Relaxed structures from a DFT study of interstitial H next to interstitial H in Ga2O3 (C2/m)

They can include metastable forms and reference structures, such as a clean host or a free molecule. Learned potentials proposed many of the starting structures, and made any amorphous part.

A periodic cell (Ga68H2O102, charge +2), relaxed in HSE06:
172
Lattice="-3.3664 -4.563 -11.2802 -1.3865 -12.168 5.6401 -10.8923 6.084 -5.6401" pbc="T T T"
Ga -13.562 -1.509 -15.253
Ga -13.561 1.528 -15.247
O -13.096 -4.566 -13.484
O -13.093 -1.515 -13.483
O -13.077 1.54 -13.478
Ga -10.203 -3.054 -12.947
Ga -10.198 -0.025 -12.945
O -9.21 -1.537 -12.655
O -9.219 -4.574 -12.648
Ga -13.452 -6.069 -12.312
Ga -13.429 -3.038 -12.331
Ga -13.414 0.007 -12.325
O -11.548 -6.09 -11.648
O -5.41 -4.562 -11.641
O -11.543 -3.047 -11.645
O -11.538 0.005 -11.641
O -13.607 -7.604 -10.91
O -7.464 -6.086 -10.919
O -13.599 -4.569 -10.912
O -7.464 -3.048 -10.924
O -13.586 -1.522 -10.915
Ga -11.703 -7.61 -10.28
Ga -11.705 -4.552 -10.273
Ga -11.701 -10.662 -10.248
Ga -5.572 -6.082 -10.23
Ga -5.577 -3.043 -10.231
Ga -11.707 -1.515 -10.236
Ga -11.704 1.518 -10.223
O -9.813 -7.61 -9.873
O -3.655 -6.073 -9.911
O -9.809 -4.567 -9.883
O -9.799 -1.526 -9.912
O -9.785 1.519 -9.916
Ga -8.812 -9.132 -9.638
Ga -8.815 -6.089 -9.647
Ga -8.811 -3.045 -9.639
Ga -8.806 -0.012 -9.625
O -12.056 -12.166 -9.076
O -12.046 -9.117 -9.098
O -5.914 -7.598 -9.064
O -12.044 -6.087 -9.104
O -5.918 -4.564 -9.071
O -12.046 -3.053 -9.081
O -5.926 -1.523 -9.08
O -12.044 0.003 -9.071
O -12.01 3.056 -9.07
O -8.351 -12.17 -7.85
O -8.392 -9.117 -7.847
O -8.422 -6.096 -7.846
O -8.389 -3.057 -7.85
O -8.355 -0.003 -7.848
Ga -11.724 -6.036 -7.353
Ga -5.448 -13.683 -7.282
Ga -5.448 -10.642 -7.296
Ga -11.679 -9.211 -7.34
Ga -5.388 -7.6 -7.31
Ga -5.423 -4.56 -7.308
Ga -11.634 -2.999 -7.317
Ga -5.472 -1.521 -7.307
Ga -11.594 0.012 -7.294
Ga -11.588 3.045 -7.281
O -4.463 -12.165 -7.006
O -10.613 -10.653 -7.016
O -4.443 -9.133 -7.006
O -4.429 -6.07 -7.01
O -4.462 -3.029 -7.012
O -10.614 -1.519 -7.004
O -10.6 1.526 -7.008
O -10.59 4.567 -7.037
O -10.716 -7.599 -6.856
O -10.677 -4.567 -6.866
Ga -8.684 -13.694 -6.693
Ga -8.689 -10.657 -6.69
Ga -8.555 -7.616 -6.699
Ga -8.634 -4.565 -6.709
Ga -2.563 -3.038 -6.676
Ga -8.695 -1.518 -6.697
Ga -8.692 1.514 -6.683
O -6.799 -13.69 -6.004
O -6.799 -10.634 -6.006
O -12.941 -9.107 -5.992
O -6.743 -7.598 -6.012
O -12.96 -6.068 -5.981
O -6.781 -4.577 -6.019
O -6.812 -1.537 -6.01
O -6.813 1.521 -6.005
H -10.875 -7.603 -5.828
H -10.911 -4.565 -5.452
O -8.852 -12.163 -5.285
O -8.841 -9.101 -5.294
O -8.826 -6.1 -5.299
O -2.695 -4.548 -5.27
O -8.845 -3.061 -5.288
O -2.726 -1.508 -5.261
O -8.862 -0.006 -5.279
O -8.856 3.047 -5.275
Ga -6.964 -12.169 -4.593
Ga -6.936 -9.135 -4.587
Ga -13.152 -7.603 -4.571
Ga -6.908 -6.083 -4.594
Ga -6.944 -3.047 -4.604
Ga -6.985 -0.008 -4.595
Ga -6.971 3.038 -4.589
O -11.109 -7.601 -4.413
O -11.07 -4.569 -4.423
O -5.044 -15.207 -4.275
O -5.05 -12.165 -4.26
O -5.033 -9.126 -4.258
O -5.018 -6.087 -4.264
O -5.045 -3.056 -4.268
O -11.172 -1.516 -4.264
O -5.078 -0.014 -4.27
O -11.189 1.537 -4.264
Ga -4.063 -13.685 -3.969
Ga -4.051 -10.65 -3.973
Ga -10.152 -9.169 -3.963
Ga -4.032 -7.61 -3.976
Ga -4.035 -4.564 -3.973
Ga -4.084 -1.524 -3.971
Ga -10.201 0.025 -3.975
Ga -10.062 -6.133 -3.927
Ga -10.107 -2.958 -3.94
O -7.317 -10.642 -3.44
O -7.307 -7.598 -3.447
O -7.308 -4.573 -3.447
O -7.323 -1.54 -3.441
O -7.307 1.515 -3.437
O -3.586 -13.68 -2.193
O -3.587 -10.654 -2.192
O -9.74 -9.115 -2.199
O -3.577 -7.61 -2.199
O -9.741 -6.082 -2.176
O -3.581 -4.562 -2.199
O -9.739 -3.051 -2.182
O -3.589 -1.52 -2.208
O -3.593 1.514 -2.215
Ga -6.862 -10.642 -1.663
Ga -6.843 -7.602 -1.666
Ga -6.831 -4.567 -1.671
Ga -6.839 -1.529 -1.673
O -5.876 -12.166 -1.375
O -5.861 -9.127 -1.382
O -5.844 -6.087 -1.38
O -11.973 -4.558 -1.407
O -5.85 -3.046 -1.365
Ga -3.957 -9.118 -1.053
Ga -3.986 -12.169 -1.046
Ga -10.081 -7.616 -1.006
Ga -3.929 -6.084 -1.046
Ga -10.083 -4.558 -1
Ga -3.93 -3.042 -1.048
Ga -3.935 -0.002 -1.049
O -8.187 -7.6 -0.367
O -2.042 -6.09 -0.354
O -8.179 -4.564 -0.37
O -2.043 -3.036 -0.356
O -2.052 -9.151 -0.346
O -4.151 -10.654 0.372
O -4.094 -7.618 0.366
O -10.238 -6.078 0.369
O -4.095 -4.562 0.364
Ga -2.204 -7.595 1.05
Ga -2.339 -10.636 1.06
Ga -2.21 -4.558 1.053
O -6.45 -9.119 1.366
O -6.43 -6.088 1.367
Ga -5.505 -10.652 1.671
Ga -5.445 -7.61 1.656
O -2.472 -12.156 2.207
O -2.502 -9.135 2.208
O -2.543 -6.083 2.21
Ga -2.078 -12.164 4.008

A periodic cell (Ga68H2O102), relaxed in HSE06:
172
Lattice="-3.3664 -4.563 -11.2802 -1.3865 -12.168 5.6401 -10.8923 6.084 -5.6401" pbc="T T T"
Ga -13.531 1.545 -15.256
O -13.094 -4.57 -13.483
O -13.123 -1.52 -13.485
O -13.091 1.53 -13.48
Ga -10.205 -3.051 -12.942
Ga -10.213 -0.013 -12.945
O -9.217 -4.57 -12.651
O -9.218 -1.529 -12.65
Ga -13.44 -6.086 -12.328
Ga -13.43 -3.047 -12.326
Ga -13.431 0.007 -12.323
O -11.558 -6.079 -11.649
O -5.398 -4.562 -11.646
O -11.552 -3.038 -11.647
O -11.553 -0.006 -11.645
O -13.608 -7.603 -10.916
O -7.457 -6.065 -10.915
O -13.604 -4.564 -10.913
O -7.459 -3.043 -10.911
O -13.604 -1.52 -10.911
Ga -5.507 -6.062 -10.259
Ga -11.716 -10.654 -10.241
Ga -11.738 -7.606 -10.233
Ga -11.725 -4.559 -10.232
Ga -5.567 -3.039 -10.229
Ga -11.716 -1.518 -10.234
Ga -11.714 1.525 -10.236
O -3.6 -6.054 -9.953
O -9.854 -7.605 -9.938
O -9.814 -4.546 -9.921
O -9.8 -1.518 -9.911
O -9.801 1.523 -9.908
Ga -8.854 -9.131 -9.633
Ga -8.856 -6.079 -9.634
Ga -8.811 -3.037 -9.621
Ga -8.814 0.003 -9.62
H -7.436 -7.605 -9.495
O -12.057 -12.177 -9.08
O -12.061 -9.137 -9.077
O -5.592 -7.605 -9.09
O -12.062 -6.076 -9.072
O -5.889 -4.571 -9.076
O -12.058 -3.035 -9.075
O -5.906 -1.519 -9.075
O -12.05 0.003 -9.077
O -12.055 3.045 -9.082
H -7.76 -7.605 -8.832
O -8.356 -12.179 -7.842
O -8.441 -9.161 -7.823
O -8.442 -6.051 -7.824
O -8.353 -3.037 -7.846
O -8.346 0.002 -7.848
Ga -5.45 -13.694 -7.296
Ga -5.45 -10.653 -7.294
Ga -11.6 -9.136 -7.303
Ga -5.384 -7.605 -7.268
Ga -11.6 -6.076 -7.299
Ga -5.45 -4.557 -7.296
Ga -11.603 -3.031 -7.3
Ga -5.447 -1.517 -7.3
Ga -11.583 0.002 -7.306
Ga -11.585 3.042 -7.314
O -4.462 -12.173 -7.008
O -10.625 -10.662 -6.999
O -4.447 -9.149 -6.977
O -10.631 -7.606 -7
O -4.447 -6.06 -6.978
O -10.626 -4.55 -6.996
O -4.461 -3.038 -7.011
O -10.601 -1.519 -7.013
O -10.595 1.523 -7.03
O -10.596 4.561 -7.029
Ga -8.689 -13.699 -6.686
Ga -8.709 -10.666 -6.676
Ga -8.709 -4.547 -6.676
Ga -2.548 -3.036 -6.683
Ga -8.683 -1.518 -6.691
Ga -8.684 1.521 -6.684
Ga -8.729 -7.606 -6.648
O -6.797 -13.69 -6.002
O -6.803 -10.646 -6.006
O -12.941 -9.124 -6.002
O -6.798 -7.606 -6.041
O -12.943 -6.079 -6.001
O -6.801 -4.567 -6.007
O -6.791 -1.529 -6.006
O -6.792 1.517 -6.004
O -8.853 -12.168 -5.274
O -8.854 -9.119 -5.261
O -8.854 -6.093 -5.261
O -2.707 -4.559 -5.273
O -8.851 -3.048 -5.276
O -2.713 -1.518 -5.278
O -8.832 -0.016 -5.286
O -8.845 3.037 -5.28
Ga -6.959 -12.165 -4.593
Ga -6.959 -9.127 -4.599
Ga -13.101 -7.603 -4.598
Ga -6.958 -6.081 -4.599
Ga -6.956 -3.044 -4.596
Ga -6.951 -0.005 -4.597
Ga -6.959 3.035 -4.597
O -5.038 -15.202 -4.267
O -5.046 -12.159 -4.27
O -5.046 -9.119 -4.264
O -11.19 -7.608 -4.267
O -5.045 -6.086 -4.267
O -11.188 -4.569 -4.263
O -5.042 -3.046 -4.271
O -11.177 -1.529 -4.268
O -5.041 -0.005 -4.269
O -11.125 1.49 -4.314
Ga -4.059 -13.677 -3.977
Ga -4.056 -10.639 -3.978
Ga -10.201 -9.126 -3.971
Ga -4.052 -7.602 -3.971
Ga -10.202 -6.09 -3.972
Ga -4.054 -4.566 -3.982
Ga -10.196 -3.052 -3.979
Ga -4.054 -1.525 -3.98
Ga -10.163 -0.024 -3.98
Ga -10.202 3.042 -3.984
O -7.295 -10.645 -3.437
O -7.287 -7.604 -3.446
O -7.295 -4.562 -3.438
O -7.295 -1.525 -3.437
O -7.297 1.513 -3.437
O -3.598 -13.682 -2.204
O -3.6 -10.64 -2.202
O -9.729 -9.128 -2.203
O -3.597 -7.6 -2.196
O -9.734 -6.091 -2.204
O -3.595 -4.565 -2.207
O -9.736 -3.046 -2.205
O -3.594 -1.523 -2.207
O -3.598 1.511 -2.199
Ga -6.837 -10.642 -1.662
Ga -6.839 -7.601 -1.666
Ga -6.839 -4.561 -1.662
Ga -6.844 -1.525 -1.659
O -5.849 -12.163 -1.371
O -5.851 -9.121 -1.369
O -5.851 -6.082 -1.372
O -11.984 -4.565 -1.37
O -5.846 -3.042 -1.373
Ga -10.068 -4.568 -1.052
Ga -3.929 -3.044 -1.056
Ga -3.937 -12.162 -1.045
Ga -3.939 -9.121 -1.04
Ga -10.072 -7.611 -1.043
Ga -3.937 -6.078 -1.037
Ga -3.936 -0.009 -1.038
O -2.049 -9.119 -0.357
O -8.181 -7.611 -0.369
O -2.032 -6.084 -0.365
O -8.187 -4.567 -0.373
O -2.038 -3.042 -0.379
O -4.1 -10.643 0.367
O -4.094 -7.602 0.372
O -10.224 -6.077 0.355
O -4.091 -4.581 0.365
Ga -2.209 -10.647 1.047
Ga -2.141 -4.586 1.02
Ga -2.202 -7.608 1.053
O -6.432 -9.133 1.374
O -6.443 -6.103 1.36
Ga -5.442 -10.652 1.665
Ga -5.443 -7.613 1.663
O -2.547 -12.167 2.204
O -2.543 -9.127 2.21
O -2.523 -6.076 2.206
Ga -2.076 -12.169 3.974

A periodic cell (Ga68H2O102, charge +2), relaxed in DD-r2SCAN (26.5% exact exchange):
172
Lattice="-3.3153 -4.5262 -11.2031 -1.3831 -12.0698 5.6015 -10.7797 6.0349 -5.6015" pbc="T T T"
Ga -13.403 -1.496 -15.148
Ga -13.401 1.517 -15.141
O -12.943 -4.528 -13.392
O -12.938 -1.502 -13.39
O -12.92 1.529 -13.385
Ga -10.09 -3.03 -12.859
Ga -10.084 -0.026 -12.856
O -9.107 -4.538 -12.567
O -9.098 -1.526 -12.572
Ga -13.302 -6.02 -12.227
Ga -13.279 -3.013 -12.245
Ga -13.265 0.008 -12.239
O -11.416 -6.041 -11.567
O -5.337 -4.525 -11.557
O -11.412 -3.022 -11.562
O -11.406 0.006 -11.557
O -7.377 -3.023 -10.853
O -13.463 -7.542 -10.838
O -7.377 -6.037 -10.848
O -13.454 -4.531 -10.841
O -13.442 -1.508 -10.844
Ga -11.574 -10.576 -10.178
Ga -11.576 -7.549 -10.211
Ga -5.504 -6.033 -10.16
Ga -11.578 -4.516 -10.204
Ga -5.509 -3.018 -10.161
Ga -11.58 -1.503 -10.167
Ga -11.577 1.506 -10.152
O -9.705 -7.549 -9.804
O -3.606 -6.023 -9.839
O -9.701 -4.53 -9.815
O -9.692 -1.513 -9.842
O -9.678 1.506 -9.845
Ga -8.707 -9.059 -9.572
Ga -8.711 -6.039 -9.582
Ga -8.706 -3.02 -9.573
Ga -8.701 -0.012 -9.559
O -11.933 -12.068 -9.013
O -11.924 -9.042 -9.036
O -5.852 -7.536 -9.001
O -11.922 -6.038 -9.043
O -5.856 -4.526 -9.008
O -11.925 -3.029 -9.019
O -5.863 -1.51 -9.018
O -11.923 0.002 -9.009
O -11.889 3.031 -9.006
O -8.25 -12.072 -7.797
O -8.293 -9.044 -7.795
O -8.324 -6.047 -7.794
O -8.289 -3.031 -7.797
O -8.255 -0.002 -7.795
Ga -11.56 -9.137 -7.291
Ga -5.331 -7.537 -7.259
Ga -11.604 -5.987 -7.305
Ga -5.365 -4.522 -7.258
Ga -11.516 -2.975 -7.268
Ga -5.412 -1.507 -7.257
Ga -5.389 -13.572 -7.232
Ga -5.39 -10.555 -7.245
Ga -11.477 0.012 -7.244
Ga -11.472 3.02 -7.231
O -4.407 -12.065 -6.96
O -10.499 -10.567 -6.97
O -4.388 -9.058 -6.96
O -4.374 -6.02 -6.964
O -4.405 -3.003 -6.966
O -10.5 -1.507 -6.959
O -10.486 1.513 -6.962
O -10.477 4.53 -6.988
O -10.597 -7.539 -6.814
O -10.561 -4.53 -6.828
Ga -8.469 -7.554 -6.655
Ga -8.546 -4.528 -6.664
Ga -8.601 -1.506 -6.651
Ga -8.588 -13.585 -6.647
Ga -8.595 -10.571 -6.644
Ga -2.524 -3.011 -6.628
Ga -8.598 1.503 -6.636
O -6.722 -13.579 -5.958
O -6.723 -10.547 -5.961
O -6.67 -7.536 -5.967
O -6.707 -4.54 -5.974
O -6.736 -1.525 -5.965
O -6.735 1.508 -5.96
O -12.803 -9.032 -5.946
O -12.82 -6.019 -5.935
H -10.759 -7.542 -5.794
H -10.802 -4.528 -5.408
O -8.762 -12.064 -5.253
O -8.754 -9.026 -5.261
O -8.741 -6.05 -5.267
O -8.758 -3.038 -5.256
O -2.662 -4.51 -5.237
O -2.691 -1.495 -5.228
O -8.772 -0.006 -5.246
O -8.766 3.022 -5.241
Ga -6.893 -12.069 -4.562
Ga -6.866 -9.059 -4.557
Ga -6.839 -6.034 -4.565
Ga -6.874 -3.024 -4.574
Ga -6.913 -0.008 -4.565
Ga -6.898 3.013 -4.558
Ga -13.015 -7.542 -4.538
O -11 -7.54 -4.374
O -10.964 -4.531 -4.389
O -4.991 -15.083 -4.241
O -4.997 -12.066 -4.227
O -4.981 -9.051 -4.225
O -4.967 -6.038 -4.232
O -4.993 -3.032 -4.236
O -11.062 -1.503 -4.232
O -5.024 -0.015 -4.238
O -11.079 1.526 -4.232
Ga -4.013 -13.574 -3.94
Ga -4.001 -10.563 -3.945
Ga -10.045 -9.095 -3.934
Ga -3.982 -7.548 -3.948
Ga -9.957 -6.083 -3.897
Ga -3.986 -4.528 -3.945
Ga -10.001 -2.933 -3.911
Ga -4.033 -1.513 -3.944
Ga -10.093 0.026 -3.948
O -7.252 -10.555 -3.417
O -7.243 -7.536 -3.423
O -7.243 -4.537 -3.423
O -7.257 -1.529 -3.419
O -7.239 1.502 -3.413
O -3.538 -13.568 -2.177
O -3.538 -10.569 -2.177
O -9.636 -9.041 -2.183
O -3.529 -7.55 -2.184
O -9.639 -6.032 -2.159
O -3.535 -4.525 -2.185
O -9.637 -3.027 -2.166
O -3.542 -1.509 -2.194
O -3.546 1.501 -2.201
Ga -6.799 -10.556 -1.653
Ga -6.78 -7.542 -1.656
Ga -6.768 -4.531 -1.661
Ga -6.776 -1.517 -1.663
O -5.815 -12.067 -1.369
O -5.8 -9.054 -1.376
O -5.784 -6.039 -1.374
O -11.856 -4.521 -1.398
O -5.79 -3.022 -1.36
Ga -3.942 -12.07 -1.035
Ga -3.915 -9.045 -1.043
Ga -9.983 -7.554 -0.998
Ga -3.888 -6.035 -1.038
Ga -9.985 -4.521 -0.991
Ga -3.889 -3.017 -1.041
Ga -3.894 -0.002 -1.042
O -8.106 -7.539 -0.361
O -8.098 -4.527 -0.364
O -2.027 -9.079 -0.339
O -2.019 -6.041 -0.347
O -2.021 -3.012 -0.349
O -4.111 -10.569 0.367
O -4.058 -7.557 0.361
O -10.145 -6.029 0.365
O -4.059 -4.526 0.358
Ga -2.186 -7.533 1.044
Ga -2.193 -4.52 1.046
Ga -2.312 -10.55 1.054
O -6.393 -9.047 1.359
O -6.374 -6.04 1.359
Ga -5.391 -7.549 1.645
Ga -5.45 -10.568 1.658
O -2.457 -12.058 2.194
O -2.489 -9.061 2.194
O -2.531 -6.033 2.196
Ga -2.07 -12.066 3.981

A periodic cell (Ga68H2O102), relaxed in DD-r2SCAN (26.5% exact exchange):
172
Lattice="-3.3153 -4.5262 -11.2031 -1.3831 -12.0698 5.6015 -10.7797 6.0349 -5.6015" pbc="T T T"
Ga -13.371 1.533 -15.151
O -12.939 -4.533 -13.391
O -12.97 -1.507 -13.393
O -12.936 1.519 -13.387
Ga -10.091 -3.026 -12.853
Ga -10.099 -0.013 -12.857
O -9.106 -4.533 -12.567
O -9.107 -1.517 -12.566
Ga -13.291 -6.037 -12.243
Ga -13.28 -3.022 -12.241
Ga -13.28 0.008 -12.238
O -11.427 -6.029 -11.565
O -5.325 -4.524 -11.562
O -11.421 -3.013 -11.564
O -11.421 -0.005 -11.561
O -13.465 -7.542 -10.845
O -7.371 -6.015 -10.842
O -13.459 -4.527 -10.841
O -7.373 -3.018 -10.839
O -13.459 -1.507 -10.84
Ga -11.591 -10.569 -10.172
Ga -11.614 -7.544 -10.164
Ga -5.441 -6.014 -10.186
Ga -11.6 -4.522 -10.163
Ga -5.499 -3.015 -10.16
Ga -11.589 -1.506 -10.164
Ga -11.587 1.513 -10.165
O -9.748 -7.544 -9.867
O -3.55 -6.003 -9.884
O -9.708 -4.507 -9.85
O -9.693 -1.505 -9.84
O -9.693 1.511 -9.838
Ga -8.753 -9.059 -9.567
Ga -8.755 -6.028 -9.568
Ga -8.706 -3.011 -9.554
Ga -8.709 0.003 -9.553
H -7.386 -7.544 -9.465
O -11.937 -12.079 -9.016
O -11.941 -9.064 -9.014
O -5.522 -7.544 -9.021
O -11.941 -6.027 -9.01
O -5.826 -4.534 -9.012
O -11.937 -3.01 -9.012
O -5.843 -1.507 -9.012
O -11.929 0.003 -9.014
O -11.934 3.021 -9.018
H -7.642 -7.543 -8.785
O -8.256 -12.079 -7.789
O -8.337 -9.086 -7.772
O -8.338 -6.003 -7.773
O -8.253 -3.013 -7.793
O -8.246 0.002 -7.794
Ga -11.484 -9.061 -7.253
Ga -5.389 -1.504 -7.25
Ga -11.466 0.002 -7.256
Ga -11.468 3.017 -7.263
Ga -5.391 -13.583 -7.246
Ga -5.392 -10.567 -7.244
Ga -5.321 -7.543 -7.214
Ga -11.484 -6.027 -7.249
Ga -5.391 -4.519 -7.245
Ga -11.486 -3.007 -7.25
O -4.407 -12.075 -6.963
O -10.51 -10.575 -6.954
O -10.516 -7.544 -6.955
O -10.511 -4.514 -6.951
O -4.405 -3.012 -6.965
O -10.486 -1.507 -6.967
O -10.481 1.511 -6.984
O -10.482 4.524 -6.983
O -4.39 -9.077 -6.928
O -4.39 -6.009 -6.929
Ga -8.594 -13.587 -6.639
Ga -8.613 -10.578 -6.629
Ga -8.632 -7.544 -6.605
Ga -8.613 -4.511 -6.629
Ga -2.511 -3.011 -6.636
Ga -8.588 -1.506 -6.644
Ga -8.589 1.509 -6.638
O -6.72 -13.579 -5.957
O -6.727 -10.56 -5.961
O -12.806 -9.049 -5.957
O -6.721 -7.544 -5.995
O -12.809 -6.029 -5.955
O -6.725 -4.53 -5.961
O -6.714 -1.517 -5.961
O -6.715 1.505 -5.959
O -8.742 -0.016 -5.253
O -8.763 -12.07 -5.241
O -8.764 -9.046 -5.229
O -8.764 -6.043 -5.23
O -2.675 -4.521 -5.24
O -8.761 -3.022 -5.243
O -2.681 -1.505 -5.245
O -8.756 3.013 -5.247
Ga -6.888 -12.067 -4.562
Ga -6.887 -9.053 -4.568
Ga -12.972 -7.541 -4.566
Ga -6.886 -6.032 -4.568
Ga -6.885 -3.019 -4.564
Ga -6.879 -0.005 -4.566
Ga -6.888 3.011 -4.565
O -11.014 1.477 -4.284
O -4.986 -15.078 -4.235
O -4.994 -12.06 -4.238
O -4.994 -9.045 -4.232
O -11.079 -7.546 -4.235
O -4.993 -6.037 -4.234
O -11.077 -4.532 -4.231
O -4.99 -3.021 -4.238
O -11.067 -1.517 -4.236
O -4.989 -0.005 -4.237
Ga -4.007 -10.553 -3.95
Ga -4.005 -4.53 -3.954
Ga -10.088 -3.027 -3.951
Ga -4.005 -1.513 -3.952
Ga -10.055 -0.024 -3.952
Ga -10.096 3.018 -3.956
Ga -4.01 -13.566 -3.949
Ga -10.093 -9.052 -3.943
Ga -4.001 -7.541 -3.943
Ga -10.094 -6.04 -3.945
O -7.229 -10.559 -3.412
O -7.221 -7.542 -3.421
O -7.228 -4.525 -3.413
O -7.229 -1.513 -3.413
O -7.231 1.501 -3.412
O -3.552 -13.571 -2.189
O -3.555 -10.554 -2.187
O -9.626 -9.055 -2.188
O -3.551 -7.539 -2.181
O -9.631 -6.042 -2.19
O -3.55 -4.528 -2.192
O -9.632 -3.021 -2.19
O -3.548 -1.51 -2.191
O -3.553 1.5 -2.184
Ga -6.775 -10.556 -1.651
Ga -6.777 -7.54 -1.655
Ga -6.777 -4.524 -1.651
Ga -6.781 -1.513 -1.648
O -5.79 -12.064 -1.364
O -5.792 -9.047 -1.362
O -5.791 -6.033 -1.365
O -11.867 -4.528 -1.364
O -5.786 -3.017 -1.365
Ga -3.897 -12.064 -1.037
Ga -3.898 -9.047 -1.032
Ga -9.974 -7.549 -1.035
Ga -3.896 -6.03 -1.029
Ga -9.971 -4.531 -1.044
Ga -3.888 -3.019 -1.049
Ga -3.895 -0.008 -1.03
O -2.027 -9.046 -0.351
O -8.102 -7.549 -0.362
O -2.01 -6.036 -0.358
O -8.107 -4.53 -0.366
O -2.017 -3.018 -0.371
O -10.132 -6.028 0.349
O -4.065 -10.557 0.361
O -4.059 -7.541 0.367
O -4.056 -4.546 0.36
Ga -2.192 -10.56 1.04
Ga -2.185 -7.546 1.045
Ga -2.125 -4.547 1.017
O -6.376 -9.06 1.368
O -6.389 -6.055 1.354
Ga -5.389 -10.566 1.655
Ga -5.39 -7.552 1.652
O -2.536 -12.068 2.19
O -2.531 -9.052 2.195
O -2.511 -6.026 2.192
Ga -2.069 -12.071 3.947

A periodic cell (Ga68H2O102, charge +2), relaxed in r2SCAN:
172
Lattice="-3.3555 -4.5596 -11.2827 -1.3864 -12.1589 5.6413 -10.8701 6.0794 -5.6413" pbc="T T T"
Ga -13.527 -1.508 -15.253
Ga -13.525 1.528 -15.247
O -13.05 -4.562 -13.486
O -13.046 -1.513 -13.485
O -13.03 1.54 -13.48
Ga -10.184 -3.052 -12.953
Ga -10.179 -0.025 -12.95
O -9.195 -4.571 -12.655
O -9.186 -1.536 -12.663
Ga -13.421 -6.065 -12.315
Ga -13.398 -3.035 -12.333
Ga -13.384 0.008 -12.327
O -11.518 -6.085 -11.646
O -5.392 -4.558 -11.636
O -11.514 -3.044 -11.642
O -11.508 0.006 -11.637
O -13.581 -7.598 -10.918
O -7.448 -6.081 -10.928
O -13.573 -4.564 -10.92
O -7.449 -3.046 -10.932
O -13.561 -1.52 -10.923
Ga -11.678 -7.605 -10.281
Ga -11.68 -4.549 -10.275
Ga -11.676 -10.654 -10.249
Ga -5.559 -6.078 -10.231
Ga -5.564 -3.04 -10.232
Ga -11.682 -1.513 -10.239
Ga -11.679 1.517 -10.225
O -9.794 -7.604 -9.865
O -3.646 -6.068 -9.91
O -9.79 -4.563 -9.877
O -9.779 -1.524 -9.909
O -9.765 1.518 -9.913
Ga -8.787 -9.126 -9.638
Ga -8.79 -6.084 -9.648
Ga -8.786 -3.042 -9.639
Ga -8.78 -0.012 -9.624
O -12.047 -12.157 -9.078
O -12.037 -9.109 -9.1
O -5.918 -7.592 -9.066
O -12.034 -6.082 -9.107
O -5.921 -4.56 -9.072
O -12.037 -3.051 -9.084
O -5.929 -1.521 -9.082
O -12.035 0.003 -9.074
O -12.002 3.053 -9.071
O -8.314 -12.161 -7.851
O -8.355 -9.112 -7.851
O -8.386 -6.09 -7.85
O -8.354 -3.053 -7.852
O -8.32 -0.003 -7.849
Ga -11.705 -6.034 -7.358
Ga -5.44 -13.672 -7.285
Ga -5.441 -10.634 -7.3
Ga -11.658 -9.204 -7.344
Ga -5.383 -7.594 -7.314
Ga -5.415 -4.555 -7.312
Ga -11.616 -2.996 -7.322
Ga -5.463 -1.518 -7.311
Ga -11.575 0.012 -7.299
Ga -11.569 3.042 -7.284
O -4.45 -12.155 -7.012
O -10.588 -10.645 -7.022
O -4.431 -9.125 -7.011
O -4.417 -6.065 -7.016
O -4.448 -3.025 -7.019
O -10.59 -1.518 -7.01
O -10.576 1.524 -7.014
O -10.565 4.563 -7.046
O -10.685 -7.594 -6.861
O -10.653 -4.564 -6.87
Ga -8.664 -13.684 -6.695
Ga -8.669 -10.649 -6.692
Ga -8.545 -7.61 -6.705
Ga -8.616 -4.561 -6.712
Ga -2.553 -3.034 -6.677
Ga -8.676 -1.517 -6.699
Ga -8.673 1.513 -6.684
O -6.781 -13.68 -5.998
O -6.781 -10.627 -6.001
O -12.91 -9.1 -5.986
O -6.729 -7.592 -6.008
O -12.929 -6.066 -5.975
O -6.763 -4.572 -6.014
O -6.794 -1.535 -6.005
O -6.794 1.52 -6
H -10.852 -7.598 -5.82
H -10.89 -4.561 -5.461
O -8.836 -12.155 -5.292
O -8.827 -9.096 -5.301
O -8.813 -6.093 -5.307
O -2.691 -4.545 -5.277
O -8.832 -3.059 -5.296
O -2.722 -1.507 -5.268
O -8.847 -0.006 -5.286
O -8.841 3.044 -5.281
Ga -6.951 -12.158 -4.594
Ga -6.924 -9.126 -4.589
Ga -13.125 -7.598 -4.569
Ga -6.897 -6.079 -4.596
Ga -6.932 -3.045 -4.605
Ga -6.971 -0.008 -4.596
Ga -6.957 3.035 -4.59
O -11.089 -7.595 -4.412
O -11.056 -4.565 -4.421
O -5.034 -15.195 -4.272
O -5.041 -12.155 -4.255
O -5.025 -9.118 -4.253
O -5.01 -6.083 -4.26
O -5.037 -3.054 -4.263
O -11.153 -1.514 -4.26
O -5.068 -0.014 -4.266
O -11.17 1.536 -4.26
Ga -4.049 -13.674 -3.966
Ga -4.037 -10.641 -3.971
Ga -10.125 -9.163 -3.96
Ga -4.018 -7.604 -3.974
Ga -4.022 -4.561 -3.971
Ga -4.07 -1.524 -3.97
Ga -10.176 0.025 -3.973
Ga -10.037 -6.125 -3.924
Ga -10.084 -2.955 -3.938
O -7.32 -10.633 -3.441
O -7.311 -7.592 -3.448
O -7.312 -4.57 -3.448
O -7.326 -1.54 -3.443
O -7.309 1.513 -3.438
O -3.559 -13.669 -2.193
O -3.56 -10.646 -2.192
O -9.704 -9.108 -2.198
O -3.551 -7.605 -2.199
O -9.707 -6.077 -2.174
O -3.556 -4.559 -2.2
O -9.705 -3.05 -2.181
O -3.564 -1.52 -2.209
O -3.567 1.512 -2.216
Ga -6.853 -10.634 -1.667
Ga -6.834 -7.597 -1.67
Ga -6.823 -4.564 -1.675
Ga -6.831 -1.528 -1.677
O -5.861 -12.156 -1.38
O -5.846 -9.12 -1.387
O -5.831 -6.083 -1.385
O -11.948 -4.555 -1.416
O -5.837 -3.044 -1.368
Ga -3.947 -9.112 -1.051
Ga -3.926 -0.002 -1.051
Ga -3.974 -12.159 -1.044
Ga -10.061 -7.61 -1.007
Ga -3.921 -6.08 -1.047
Ga -10.063 -4.554 -1
Ga -3.921 -3.04 -1.05
O -8.169 -7.595 -0.362
O -8.161 -4.561 -0.364
O -2.044 -9.142 -0.339
O -2.035 -6.084 -0.348
O -2.036 -3.033 -0.349
O -4.142 -10.646 0.367
O -4.09 -7.611 0.361
O -10.223 -6.074 0.364
O -4.091 -4.558 0.357
Ga -2.327 -10.628 1.064
Ga -2.202 -7.589 1.051
Ga -2.208 -4.554 1.055
O -6.44 -9.113 1.371
O -6.421 -6.084 1.371
Ga -5.488 -10.645 1.673
Ga -5.431 -7.604 1.66
O -2.485 -12.148 2.21
O -2.516 -9.126 2.21
O -2.557 -6.077 2.211
Ga -2.081 -12.155 4.008
